Relaxed structures: R-3 CaSnF6(01-12) on Pmc21 ScAlN2(100) [wurtzite (11-20)]

1 cell of CaSnF6(01-12) on 1 of ScAlN2(100), with [2-1-10] along [001]; the film is strained by +0.5% and −4.7% in the plane and +0.2% along its normal. The learned potential PET-MAD placed the film on the substrate, for up to three pairs of terminations. DFT then relaxed up to 6 Å on each side of the interface, with the rest of the substrate held and the rest of the film rigid, and the same atoms of each slab alone.

The interface (12 Al, 5 Ca, 30 F, 24 N, 12 Sc and 5 Sn atoms), relaxed in r2SCAN+rVV10:
88
Lattice="4.9339 0 0 0 5.9155 0 0 0 51.2" pbc="T T F"
Sc 2.434 1.011 6.684
Sc 4.901 4.91 6.685
N 4.542 0.983 6.819
N 2.078 4.938 6.819
N 1.951 2.125 8.321
N 4.422 3.794 8.322
Al 0.052 1.985 8.364
Al 2.521 3.933 8.363
Sc 2.454 1.039 10.024
N 4.621 1.086 10.05
Sc 4.924 4.878 10.026
N 2.154 4.832 10.05
Al 0.092 2.013 11.688
N 1.97 2.132 11.688
N 4.437 3.784 11.688
Al 2.559 3.903 11.688
Sc 2.464 1.038 13.349
N 4.626 1.085 13.349
N 2.159 4.83 13.349
Sc 4.931 4.878 13.349
Al 0.092 2.013 15.01
N 1.97 2.132 15.01
N 4.437 3.784 15.01
Al 2.559 3.903 15.01
Sc 2.464 1.038 16.671
N 4.626 1.085 16.671
N 2.159 4.83 16.671
Sc 4.931 4.878 16.671
Al 0.092 2.013 18.331
N 1.97 2.132 18.331
N 4.437 3.784 18.331
Al 2.559 3.903 18.331
Sc 2.464 1.038 19.992
N 4.626 1.085 19.992
N 2.159 4.83 19.992
Sc 4.931 4.878 19.992
Al 0.089 2.017 21.632
N 4.442 3.793 21.649
Al 2.558 3.886 21.626
N 1.983 2.097 21.705
N 4.597 1.1 23.244
N 2.121 4.833 23.237
Sc 4.886 4.884 23.343
Sc 2.44 1.01 23.393
Al 0.004 2.063 24.838
Al 2.533 3.914 24.839
N 4.346 3.771 24.95
N 1.852 2.145 25.173
F 4.205 0.783 25.869
F 2.006 5.098 26.036
Sn 2.397 1.619 27.095
Ca 4.835 4.712 27.27
F 4.005 2.669 27.497
F 0.882 0.687 27.91
F 1.607 3.262 27.892
F 3.286 0.385 28.397
F 4.675 4.199 29.453
F 1.394 1.963 30.438
F 2.284 4.686 30.526
Ca 3.16 0.742 31.069
Sn 0.693 3.698 31.068
F 4.037 2.707 31.683
F 4.896 5.416 31.695
F 1.48 3.382 32.852
F 2.372 0.381 33.152
F 4.742 1.069 34.317
F 3.892 4.267 34.311
Sn 3.16 0.068 34.937
Ca 0.694 3.028 34.939
F 2.429 1.786 35.565
F 1.57 4.992 35.553
F 3.947 5.668 36.722
F 4.838 2.666 37.022
F 1.425 0.637 38.18
F 2.275 3.355 38.187
Sn 0.693 2.354 38.807
Ca 3.16 5.313 38.808
F 4.043 1.366 39.421
F 4.924 4.087 39.428
F 1.52 2.046 40.57
F 2.513 5.005 40.962
F 3.974 2.93 42.074
F 4.836 5.742 42.112
Ca 0.835 1.755 42.639
Sn 3.289 4.677 42.759
F 1.655 3.691 43.275
F 2.522 0.503 43.373
F 4.122 4.333 44.451

The strained slab of R-3 CaSnF6(01-12) alone (5 Ca, 30 F and 5 Sn atoms), relaxed in r2SCAN+rVV10:
40
Lattice="4.9339 0 0 0 5.9155 0 0 0 33.6" pbc="T T F"
F 2.174 1.722 7.301
F 3.766 5.547 8.375
F 4.634 2.351 8.482
Sn 3 1.369 8.989
Ca 0.525 4.294 9.095
F 1.448 0.313 9.623
F 2.313 3.109 9.676
F 3.773 1.03 10.78
F 4.771 4.005 11.168
F 1.355 1.956 12.316
F 2.24 4.677 12.323
Ca 3.126 0.734 12.931
Sn 0.659 3.69 12.93
F 4.003 2.699 13.545
F 4.862 5.407 13.557
F 1.445 3.374 14.714
F 2.337 0.373 15.014
F 4.707 1.061 16.179
F 3.857 4.259 16.173
Sn 3.126 0.06 16.799
Ca 0.659 3.02 16.8
F 2.395 1.777 17.427
F 1.536 4.984 17.414
F 3.912 5.66 18.584
F 4.804 2.658 18.883
F 1.39 0.629 20.042
F 2.24 3.346 20.048
Sn 0.659 2.346 20.668
Ca 3.126 5.305 20.67
F 4.009 1.358 21.282
F 4.889 4.078 21.289
F 1.486 2.038 22.431
F 2.479 4.997 22.824
F 3.939 2.922 23.936
F 4.801 5.734 23.974
Ca 0.801 1.746 24.501
Sn 3.255 4.669 24.621
F 1.621 3.682 25.137
F 2.487 0.495 25.235
F 4.088 4.325 26.313

The interface (12 Al, 5 Ca, 30 F, 24 N, 12 Sc and 5 Sn atoms), relaxed in r2SCAN+rVV10:
88
Lattice="4.9339 0 0 0 5.9155 0 0 0 51.2" pbc="T T F"
N 1.918 2.082 6.735
N 4.385 3.836 6.735
Al 0.166 2.229 7.043
Al 2.633 3.689 7.044
Sc 2.455 1.004 8.352
N 4.599 1.103 8.438
N 2.132 4.816 8.438
Sc 4.923 4.914 8.353
N 1.971 2.114 10.041
N 4.437 3.802 10.041
Al 0.088 2.025 10.093
Al 2.554 3.891 10.092
Sc 2.464 1.038 11.72
N 4.626 1.085 11.72
N 2.159 4.83 11.72
Sc 4.931 4.878 11.72
Al 0.092 2.013 13.381
N 1.97 2.132 13.381
N 4.437 3.784 13.381
Al 2.559 3.903 13.381
Sc 2.464 1.038 15.042
N 4.626 1.085 15.042
N 2.159 4.83 15.042
Sc 4.931 4.878 15.042
Al 0.092 2.013 16.703
N 1.97 2.132 16.703
N 4.437 3.784 16.703
Al 2.559 3.903 16.703
Sc 2.464 1.038 18.363
N 4.626 1.085 18.363
N 2.159 4.83 18.363
Sc 4.931 4.878 18.363
Al 0.092 2.013 20.024
N 1.97 2.132 20.024
N 4.437 3.784 20.024
Al 2.559 3.903 20.024
N 4.609 1.057 21.616
Sc 2.46 1.004 21.672
N 2.152 4.798 21.72
Sc 4.914 4.858 21.708
Al 0.052 1.937 23.292
Al 2.561 3.804 23.337
N 1.942 2.043 23.374
N 4.441 3.73 23.362
N 4.459 0.877 24.732
Sc 2.447 0.956 25.02
N 2.145 4.715 25.01
Sc 4.858 4.858 25.027
F 4.211 3.429 26.395
F 1.959 2.156 26.63
Sn 2.302 4.199 27.038
F 0.795 5.664 26.989
F 3.287 5.885 27.512
Ca 4.795 1.674 27.731
F 0.946 3.596 28.37
F 3.311 3.449 28.696
F 1.516 0.942 29.248
F 4.146 1.55 30.343
F 0.108 4.778 30.521
Sn 0.817 0.607 31.024
Ca 3.284 3.567 31.025
F 2.407 5.532 31.639
F 1.548 2.325 31.651
F 0.03 0.291 32.808
F 4.072 3.205 33.108
F 2.552 1.176 34.267
F 1.702 3.894 34.273
Sn 3.284 2.893 34.893
Ca 0.817 5.852 34.895
F 4.874 1.902 35.508
F 4.015 4.61 35.521
F 2.497 2.577 36.678
F 1.605 5.491 36.977
F 4.169 0.264 38.142
F 0.085 3.462 38.136
Ca 3.284 2.222 38.764
Sn 0.817 5.178 38.762
F 1.52 0.996 39.383
F 2.401 4.191 39.377
F 4.924 4.871 40.526
F 3.931 1.914 40.918
F 2.47 5.755 42.03
F 1.608 2.651 42.068
Ca 0.675 4.579 42.595
Sn 3.155 1.587 42.715
F 4.788 0.6 43.231
F 3.922 3.328 43.329
F 2.321 1.242 44.407
